Relaxed crystal structures

KNaPdO2 (Imm2), relaxed in r2SCAN+rVV10:
{"group": "Imm2", "cell": {"a": 3.049, "b": 5.815, "c": 8.16}, "sites": [["Pd", "2a", 0, 0, 0], ["K", "2b", 0, 0.5, 0.1783], ["Na", "2b", 0, 0.5, 0.841], ["O", "4d", 0, 0.2663, 0.489]]}

NaLiPdO2 (Imm2), relaxed in r2SCAN+rVV10:
{"group": "Imm2", "cell": {"a": 4.338, "b": 3.014, "c": 9.196}, "sites": [["Pd", "2a", 0, 0, 0], ["Li", "2a", 0, 0, 0.2954], ["Na", "2a", 0, 0, 0.6707], ["O", "2b", 0, 0.5, 0.1523], ["O", "2b", 0, 0.5, 0.8542]]}
